Relaxed surfaces of NiGeCu4 (P4/nmm)

Miller indices refer to the conventional cell with roughly a = 3.6 Å, c = 10.8 Å. A slab's termination, or an adsorbate's site, needn't be the most stable one. Unless it was free, the lattice is the bulk crystal's, which may come from another functional.

A (001) slab (16 Cu, 4 Ge and 4 Ni atoms), relaxed in r2SCAN with the first 12 atoms held:
24
Lattice="3.6559 0 0 0 3.6559 0 0 0 33.5033" pbc="T T F"
Cu 2.742 0.914 12.382
Cu 0.914 2.742 12.382
Cu 2.742 2.742 14.095
Cu 0.914 0.914 14.161
Cu 2.742 0.914 15.874
Cu 0.914 2.742 15.874
Cu 0.914 0.914 17.629
Ge 2.742 2.742 17.781
Ni 2.742 0.914 19.407
Ni 0.914 2.742 19.407
Ge 0.914 0.914 21.034
Cu 2.742 2.742 21.186
Cu 0.914 0.914 7.139
Ge 2.742 2.742 7.229
Ni 2.742 0.914 8.858
Ni 0.914 2.742 8.858
Ge 0.914 0.914 10.497
Cu 2.742 2.742 10.61
Cu 2.742 0.914 22.943
Cu 0.914 2.742 22.943
Cu 0.914 0.914 24.712
Cu 2.742 2.742 24.688
Cu 2.742 0.914 26.371
Cu 0.914 2.742 26.371

A (100) slab (48 Cu, 12 Ge and 12 Ni atoms), relaxed in r2SCAN:
72
Lattice="3.6559 0 0 0 21.1176 0 0 0 23.2798" pbc="T T F"
Ge 2.742 8.916 6.963
Ge 2.742 19.475 6.963
Cu 2.742 1.686 7.108
Cu 0.914 7.169 7.115
Ni 0.914 10.353 7.143
Cu 2.742 12.245 7.108
Cu 0.914 17.728 7.115
Ni 0.914 20.912 7.143
Cu 0.914 3.515 7.224
Cu 2.742 5.315 7.183
Cu 0.914 14.073 7.224
Cu 2.742 15.874 7.183
Ge 0.914 1.525 8.801
Ge 0.914 12.084 8.801
Cu 2.742 3.543 8.893
Cu 0.914 5.368 8.891
Cu 2.742 7.088 8.913
Ni 2.742 10.477 8.933
Cu 2.742 14.101 8.893
Cu 0.914 15.927 8.891
Cu 2.742 17.647 8.913
Ni 2.742 21.036 8.933
Cu 0.914 8.772 8.996
Cu 0.914 19.33 8.996
Cu 2.742 1.77 10.654
Cu 0.914 3.54 10.671
Cu 2.742 5.272 10.715
Cu 2.742 12.329 10.654
Cu 0.914 14.098 10.671
Cu 2.742 15.83 10.715
Ni 0.914 0.002 10.753
Cu 0.914 7.021 10.789
Ge 2.742 8.908 10.779
Ni 0.914 10.561 10.753
Cu 0.914 17.58 10.789
Ge 2.742 19.467 10.779
Ni 2.742 -0.002 12.527
Ge 0.914 1.651 12.501
Cu 2.742 3.538 12.49
Ni 2.742 10.557 12.527
Ge 0.914 12.21 12.501
Cu 2.742 14.097 12.49
Cu 0.914 5.287 12.565
Cu 2.742 7.019 12.608
Cu 0.914 8.789 12.625
Cu 0.914 15.846 12.565
Cu 2.742 17.578 12.608
Cu 0.914 19.347 12.625
Ni 0.914 0.081 14.347
Cu 2.742 1.787 14.283
Ni 0.914 10.64 14.347
Cu 2.742 12.346 14.283
Cu 0.914 3.471 14.366
Cu 2.742 5.19 14.389
Cu 0.914 7.016 14.386
Cu 0.914 14.029 14.366
Cu 2.742 15.749 14.389
Cu 0.914 17.575 14.386
Ge 2.742 9.034 14.479
Ge 2.742 19.593 14.479
Ni 2.742 0.205 16.136
Cu 0.914 5.244 16.097
Cu 2.742 7.044 16.056
Ni 2.742 10.764 16.136
Cu 0.914 15.803 16.097
Cu 2.742 17.603 16.056
Cu 2.742 3.389 16.164
Cu 0.914 8.873 16.172
Cu 2.742 13.948 16.164
Cu 0.914 19.432 16.172
Ge 0.914 1.642 16.316
Ge 0.914 12.201 16.316

A (102) slab (64 Cu, 16 Ge and 16 Ni atoms), relaxed in r2SCAN:
96
Lattice="3.6559 0 0 0 25.6867 0 0 0 26.6482" pbc="T T F"
Cu 0.914 5.442 7.353
Cu 0.914 18.285 7.353
Cu 0.914 2.989 7.711
Cu 0.914 15.832 7.711
Ni 0.914 0.419 8.156
Ni 0.914 13.263 8.156
Cu 2.742 6.836 8.257
Cu 2.742 19.679 8.257
Ge 0.914 10.94 8.619
Ge 0.914 23.784 8.619
Ge 2.742 1.744 8.716
Cu 2.742 4.372 8.653
Ge 2.742 14.587 8.716
Cu 2.742 17.215 8.653
Cu 0.914 8.331 9.052
Cu 0.914 21.175 9.052
Ni 2.742 12.224 9.514
Ni 2.742 25.067 9.514
Cu 0.914 5.868 9.685
Cu 0.914 18.711 9.685
Cu 2.742 9.765 9.948
Cu 2.742 22.608 9.948
Cu 0.914 3.405 10.181
Cu 0.914 16.249 10.181
Cu 0.914 0.897 10.537
Cu 0.914 13.74 10.537
Cu 2.742 7.349 10.658
Cu 2.742 20.193 10.658
Ni 0.914 11.228 11.055
Ni 0.914 24.072 11.055
Cu 2.742 4.859 11.164
Cu 2.742 17.702 11.164
Cu 2.742 2.322 11.505
Cu 2.742 15.165 11.505
Ge 0.914 8.884 11.648
Ge 0.914 21.728 11.648
Ge 2.742 12.578 11.915
Ge 2.742 25.421 11.915
Cu 0.914 6.281 12.149
Cu 0.914 19.124 12.149
Cu 0.914 3.781 12.613
Ni 2.742 10.217 12.554
Cu 0.914 16.624 12.613
Ni 2.742 23.061 12.554
Cu 0.914 1.327 13.02
Cu 0.914 14.171 13.02
Cu 2.742 7.749 13.114
Cu 2.742 20.592 13.114
Cu 0.914 11.694 13.534
Cu 0.914 24.537 13.534
Cu 2.742 5.272 13.628
Cu 2.742 18.115 13.628
Cu 2.742 2.818 14.035
Cu 2.742 15.662 14.035
Ni 0.914 9.225 14.094
Ni 0.914 22.069 14.094
Cu 2.742 0.319 14.499
Cu 2.742 13.162 14.499
Ge 0.914 6.865 14.733
Ge 0.914 19.708 14.733
Ge 2.742 10.558 15
Ge 2.742 23.402 15
Cu 0.914 4.278 15.144
Cu 0.914 17.121 15.144
Cu 0.914 1.741 15.485
Cu 0.914 14.584 15.485
Ni 2.742 8.214 15.594
Ni 2.742 21.058 15.594
Cu 0.914 12.093 15.991
Cu 0.914 24.937 15.991
Cu 2.742 5.703 16.111
Cu 2.742 18.546 16.111
Cu 2.742 3.194 16.467
Cu 2.742 16.037 16.467
Cu 0.914 9.678 16.7
Cu 0.914 22.521 16.7
Cu 2.742 0.732 16.963
Cu 2.742 13.575 16.963
Ni 0.914 7.219 17.135
Ni 0.914 20.062 17.135
Cu 2.742 11.111 17.596
Cu 2.742 23.955 17.596
Ge 0.914 4.855 17.932
Ge 0.914 17.699 17.932
Cu 0.914 2.228 17.995
Ge 2.742 8.502 18.029
Cu 0.914 15.071 17.995
Ge 2.742 21.346 18.029
Cu 0.914 12.607 18.392
Cu 0.914 25.45 18.392
Ni 2.742 6.18 18.492
Ni 2.742 19.023 18.492
Cu 2.742 3.611 18.937
Cu 2.742 16.454 18.937
Cu 2.742 1.158 19.295
Cu 2.742 14.001 19.295

A (101) slab (48 Cu, 12 Ge and 12 Ni atoms), relaxed in r2SCAN:
72
Lattice="3.6559 0 0 0 22.3476 0 0 0 23.9196" pbc="T T F"
Ge 0.914 9.375 7.151
Ge 0.914 20.549 7.151
Cu 0.914 3.622 7.287
Cu 0.914 14.796 7.287
Ni 2.742 10.752 7.716
Ni 2.742 21.926 7.716
Cu 2.742 5.231 7.811
Cu 2.742 16.405 7.811
Cu 0.914 1.286 8.107
Cu 0.914 12.46 8.107
Cu 0.914 6.905 8.212
Cu 0.914 18.079 8.212
Cu 2.742 8.526 8.709
Cu 2.742 19.7 8.709
Cu 2.742 2.922 8.778
Cu 2.742 14.096 8.778
Cu 0.914 4.669 9.424
Ni 0.914 10.259 9.428
Cu 0.914 15.843 9.424
Ni 0.914 21.433 9.428
Ge 2.742 0.623 9.835
Ge 2.742 11.797 9.835
Cu 2.742 6.37 9.986
Cu 2.742 17.544 9.986
Cu 0.914 2.429 10.525
Cu 0.914 13.603 10.525
Ge 0.914 8.136 10.563
Ge 0.914 19.31 10.563
Cu 2.742 4.108 11.107
Ni 2.742 9.656 11.102
Cu 2.742 15.282 11.107
Ni 2.742 20.83 11.102
Cu 0.914 0.188 11.657
Cu 0.914 5.75 11.691
Cu 0.914 11.362 11.657
Cu 0.914 16.924 11.691
Cu 2.742 1.835 12.228
Cu 2.742 13.009 12.228
Cu 2.742 7.397 12.263
Cu 2.742 18.571 12.263
Cu 0.914 3.477 12.812
Ni 0.914 9.103 12.817
Cu 0.914 14.651 12.812
Ni 0.914 20.277 12.817
Cu 2.742 5.156 13.394
Ge 2.742 10.623 13.357
Cu 2.742 16.33 13.394
Ge 2.742 21.797 13.357
Cu 0.914 1.215 13.933
Cu 0.914 12.389 13.933
Ge 0.914 6.962 14.085
Ge 0.914 18.136 14.085
Cu 2.742 2.916 14.496
Ni 2.742 8.5 14.491
Cu 2.742 14.09 14.496
Ni 2.742 19.673 14.491
Cu 0.914 4.663 15.142
Cu 0.914 15.837 15.142
Cu 0.914 10.233 15.21
Cu 0.914 21.407 15.21
Cu 2.742 0.68 15.708
Cu 2.742 11.854 15.708
Cu 2.742 6.299 15.812
Cu 2.742 17.473 15.812
Cu 0.914 2.354 16.108
Cu 0.914 13.528 16.108
Ni 0.914 8.007 16.203
Ni 0.914 19.181 16.203
Cu 2.742 3.963 16.633
Cu 2.742 15.137 16.633
Ge 2.742 9.384 16.768
Ge 2.742 20.558 16.768

A (001) slab with H added as an adsorbate (32 Cu, 8 Ge, 1 H and 8 Ni atoms, net moment 0.6 μB), relaxed in r2SCAN with the first 40 atoms held:
49
Lattice="3.6559 3.6559 0 -3.6559 3.6559 0 0 0 33.5033" pbc="T T F"
Cu 0.914 0.914 5.885
Cu 0.914 4.57 5.885
Ge -0.914 2.742 5.975
Ge 2.742 2.742 5.975
Ni -0.914 0.914 7.605
Ni -2.742 2.742 7.605
Ni 0.914 2.742 7.605
Ni -0.914 4.57 7.605
Ge 0.914 0.914 9.225
Ge 0.914 4.57 9.225
Cu -0.914 2.742 9.377
Cu 2.742 2.742 9.377
Cu -0.914 0.914 11.132
Cu -2.742 2.742 11.132
Cu 0.914 2.742 11.132
Cu -0.914 4.57 11.132
Cu -0.914 2.742 12.845
Cu 2.742 2.742 12.845
Cu 0.914 0.914 12.911
Cu 0.914 4.57 12.911
Cu -0.914 0.914 14.624
Cu -2.742 2.742 14.624
Cu 0.914 2.742 14.624
Cu -0.914 4.57 14.624
Cu 0.914 0.914 16.379
Cu 0.914 4.57 16.379
Ge -0.914 2.742 16.531
Ge 2.742 2.742 16.531
Ni -0.914 0.914 18.157
Ni -2.742 2.742 18.157
Ni 0.914 2.742 18.157
Ni -0.914 4.57 18.157
Ge 0.914 0.914 19.784
Ge 0.914 4.57 19.784
Cu -0.914 2.742 19.936
Cu 2.742 2.742 19.936
Cu -0.914 0.914 21.69
Cu -2.742 2.742 21.69
Cu 0.914 2.742 21.69
Cu -0.914 4.57 21.69
Cu 0.914 0.914 23.445
Cu -0.914 2.742 23.385
Cu 0.914 4.57 23.445
Cu 2.742 2.742 23.476
Cu -0.914 0.926 25.139
Cu -2.73 2.742 25.139
Cu 0.902 2.742 25.139
Cu -0.914 4.558 25.139
H -0.914 2.742 25.568

A (001) slab with H added as an adsorbate (32 Cu, 8 Ge, 1 H and 8 Ni atoms, net moment 0.6 μB), relaxed in r2SCAN with the first 40 atoms held:
49
Lattice="3.6559 3.6559 0 -3.6559 3.6559 0 0 0 33.5033" pbc="T T F"
Cu 0.914 0.914 5.885
Cu 0.914 4.57 5.885
Ge -0.914 2.742 5.975
Ge 2.742 2.742 5.975
Ni -0.914 0.914 7.605
Ni -2.742 2.742 7.605
Ni 0.914 2.742 7.605
Ni -0.914 4.57 7.605
Ge 0.914 0.914 9.225
Ge 0.914 4.57 9.225
Cu -0.914 2.742 9.377
Cu 2.742 2.742 9.377
Cu -0.914 0.914 11.132
Cu -2.742 2.742 11.132
Cu 0.914 2.742 11.132
Cu -0.914 4.57 11.132
Cu -0.914 2.742 12.845
Cu 2.742 2.742 12.845
Cu 0.914 0.914 12.911
Cu 0.914 4.57 12.911
Cu -0.914 0.914 14.624
Cu -2.742 2.742 14.624
Cu 0.914 2.742 14.624
Cu -0.914 4.57 14.624
Cu 0.914 0.914 16.379
Cu 0.914 4.57 16.379
Ge -0.914 2.742 16.531
Ge 2.742 2.742 16.531
Ni -0.914 0.914 18.157
Ni -2.742 2.742 18.157
Ni 0.914 2.742 18.157
Ni -0.914 4.57 18.157
Ge 0.914 0.914 19.784
Ge 0.914 4.57 19.784
Cu -0.914 2.742 19.936
Cu 2.742 2.742 19.936
Cu -0.914 0.914 21.69
Cu -2.742 2.742 21.69
Cu 0.914 2.742 21.69
Cu -0.914 4.57 21.69
Cu -0.914 2.742 23.42
Cu 2.742 2.742 23.422
Cu 0.915 4.571 23.406
Cu 0.917 0.917 23.525
Cu 2.717 4.573 25.148
Cu 0.917 6.373 25.148
Cu 0.917 2.774 25.151
Cu -0.882 4.573 25.151
H 0.904 4.56 25.689

A (001) slab with Cl added as an adsorbate (1 Cl, 32 Cu, 8 Ge and 8 Ni atoms, net moment 0.6 μB), relaxed in r2SCAN with the first 40 atoms held:
49
Lattice="3.6559 3.6559 0 -3.6559 3.6559 0 0 0 33.5033" pbc="T T F"
Cu 0.914 0.914 5.885
Cu 0.914 4.57 5.885
Ge -0.914 2.742 5.975
Ge 2.742 2.742 5.975
Ni -0.914 0.914 7.605
Ni -2.742 2.742 7.605
Ni 0.914 2.742 7.605
Ni -0.914 4.57 7.605
Ge 0.914 0.914 9.225
Ge 0.914 4.57 9.225
Cu -0.914 2.742 9.377
Cu 2.742 2.742 9.377
Cu -0.914 0.914 11.132
Cu -2.742 2.742 11.132
Cu 0.914 2.742 11.132
Cu -0.914 4.57 11.132
Cu -0.914 2.742 12.845
Cu 2.742 2.742 12.845
Cu 0.914 0.914 12.911
Cu 0.914 4.57 12.911
Cu -0.914 0.914 14.624
Cu -2.742 2.742 14.624
Cu 0.914 2.742 14.624
Cu -0.914 4.57 14.624
Cu 0.914 0.914 16.379
Cu 0.914 4.57 16.379
Ge -0.914 2.742 16.531
Ge 2.742 2.742 16.531
Ni -0.914 0.914 18.157
Ni -2.742 2.742 18.157
Ni 0.914 2.742 18.157
Ni -0.914 4.57 18.157
Ge 0.914 0.914 19.784
Ge 0.914 4.57 19.784
Cu -0.914 2.742 19.936
Cu 2.742 2.742 19.936
Cu -0.914 0.914 21.69
Cu -2.742 2.742 21.69
Cu 0.914 2.742 21.69
Cu -0.914 4.57 21.69
Cu -0.914 2.742 23.375
Cu 0.914 0.914 23.452
Cu 2.742 2.742 23.48
Cu 0.914 4.57 23.452
Cu 0.937 2.742 25.147
Cu 2.742 4.547 25.147
Cu -0.914 4.593 25.147
Cu 0.891 6.398 25.147
Cl -0.914 2.742 26.757

A (001) slab with Cl added as an adsorbate (1 Cl, 32 Cu, 8 Ge and 8 Ni atoms, net moment 0.6 μB), relaxed in r2SCAN with the first 40 atoms held:
49
Lattice="3.6559 3.6559 0 -3.6559 3.6559 0 0 0 33.5033" pbc="T T F"
Cu 0.914 0.914 5.885
Cu 0.914 4.57 5.885
Ge -0.914 2.742 5.975
Ge 2.742 2.742 5.975
Ni -0.914 0.914 7.605
Ni -2.742 2.742 7.605
Ni 0.914 2.742 7.605
Ni -0.914 4.57 7.605
Ge 0.914 0.914 9.225
Ge 0.914 4.57 9.225
Cu -0.914 2.742 9.377
Cu 2.742 2.742 9.377
Cu -0.914 0.914 11.132
Cu -2.742 2.742 11.132
Cu 0.914 2.742 11.132
Cu -0.914 4.57 11.132
Cu -0.914 2.742 12.845
Cu 2.742 2.742 12.845
Cu 0.914 0.914 12.911
Cu 0.914 4.57 12.911
Cu -0.914 0.914 14.624
Cu -2.742 2.742 14.624
Cu 0.914 2.742 14.624
Cu -0.914 4.57 14.624
Cu 0.914 0.914 16.379
Cu 0.914 4.57 16.379
Ge -0.914 2.742 16.531
Ge 2.742 2.742 16.531
Ni -0.914 0.914 18.157
Ni -2.742 2.742 18.157
Ni 0.914 2.742 18.157
Ni -0.914 4.57 18.157
Ge 0.914 0.914 19.784
Ge 0.914 4.57 19.784
Cu -0.914 2.742 19.936
Cu 2.742 2.742 19.936
Cu -0.914 0.914 21.69
Cu -2.742 2.742 21.69
Cu 0.914 2.742 21.69
Cu -0.914 4.57 21.69
Cu -0.908 2.748 23.418
Cu 2.723 2.723 23.446
Cu 0.908 4.564 23.447
Cu 0.942 0.942 23.476
Cu -0.901 0.906 25.082
Cu -2.75 2.755 25.082
Cu 0.949 2.727 25.212
Cu -0.929 4.605 25.212
Cl -0.002 3.654 27.038
